Relaxed structures: P4/mmm BaNb4O6(100) on P4/mmm MnPt(001)

1 cell of BaNb4O6(100) on 2 of MnPt(001), with [010] along [110]; the film is strained by −2.5% and −4.4% in the plane and +1.9% along its normal. The learned potential PET-MAD placed the film on the substrate, for up to three pairs of terminations. DFT then relaxed up to 6 Å on each side of the interface, with the rest of the substrate held and the rest of the film rigid, and the same atoms of each slab alone.

The interface (3 Ba, 16 Mn, 12 Nb, 18 O and 16 Pt atoms), relaxed in r2SCAN+rVV10:
65
Lattice="3.9959 0 0 0 7.9918 0 0 0 40.32" pbc="T T F"
Pt 1.998 0 7.427
Pt 0 1.998 7.427
Pt 1.998 3.996 7.427
Pt 0 5.994 7.427
Mn 0 0 9.252
Mn 1.998 1.998 9.252
Mn 0 3.996 9.252
Mn 1.998 5.994 9.252
Pt 1.998 0 11.076
Pt 0 1.998 11.076
Pt 1.998 3.996 11.076
Pt 0 5.994 11.076
Mn 0 0 12.9
Mn 1.998 1.998 12.9
Mn 0 3.996 12.9
Mn 1.998 5.994 12.9
Pt 1.998 0 14.725
Pt 0 1.998 14.725
Pt 1.998 3.996 14.725
Pt 0 5.994 14.725
Mn 0 0 16.545
Mn 1.998 1.995 16.548
Mn 0 3.996 16.549
Mn 1.998 5.997 16.548
Pt 1.998 0 18.408
Pt 0 1.988 18.395
Pt 1.998 3.996 18.362
Pt 0 6.003 18.395
Mn 1.998 2.019 20.133
Mn 1.998 5.972 20.133
Mn 0 -0.001 20.205
Mn 0 3.996 20.195
O 0 -0.001 22.191
O 1.998 1.861 22.29
Nb 0 2.06 22.277
Nb 1.998 3.995 22.281
Nb 0 5.931 22.277
O 1.998 6.129 22.29
Ba 1.998 0 24.374
O 0 1.9 24.447
Nb 0 3.995 24.38
O 1.998 3.995 24.404
O 0 6.09 24.447
O 1.998 1.896 26.524
Nb 0 2.023 26.549
Nb 0 5.967 26.548
O 1.998 6.095 26.525
Nb 1.998 3.995 26.563
O 0 7.991 26.583
Nb 0.001 3.995 28.627
O 0.002 1.916 28.667
O 1.997 3.998 28.681
O 3.994 6.074 28.666
Ba 1.998 7.99 28.671
O 2 1.899 30.764
O 1.996 6.095 30.768
Nb 0.002 2.032 30.857
Nb 1.998 3.995 30.871
Nb 3.995 5.957 30.853
O 0 7.991 30.892
Nb 3.994 3.998 32.844
O 0.001 1.913 32.895
O 3.992 6.079 32.9
Ba 1.997 7.989 32.888
O 1.995 3.994 32.966

The strained slab of P4/mmm BaNb4O6(100) alone (3 Ba, 12 Nb and 18 O atoms), relaxed in r2SCAN+rVV10:
33
Lattice="3.9959 0 0 0 7.9918 0 0 0 25.6" pbc="T T F"
O 1.998 1.959 7.383
O 1.998 6.021 7.377
Nb 0 1.999 7.839
Nb 1.999 3.991 7.805
Nb 0 5.985 7.837
O 0 7.987 7.962
Nb 0.001 3.993 9.778
O 0.001 1.905 9.852
O 1.998 3.991 9.869
O 0 6.079 9.852
Ba 1.998 7.988 9.909
O 1.999 1.895 11.94
O 1.998 6.088 11.94
Nb 0.001 2.034 12.048
Nb 0 5.95 12.046
Nb 1.998 3.992 12.053
O 0 7.988 12.062
O 0.003 1.913 14.136
Nb 0.001 3.991 14.096
O 3.995 6.071 14.135
Ba 1.999 7.987 14.141
O 1.998 3.994 14.15
O 2 1.896 16.233
O 1.997 6.092 16.237
Nb 0.002 2.029 16.326
Nb 1.998 3.992 16.34
Nb 3.995 5.954 16.322
O 0 7.988 16.361
Nb 3.995 3.995 18.313
O 0.002 1.909 18.365
O 1.995 3.991 18.435
O 3.992 6.076 18.369
Ba 1.997 7.985 18.358
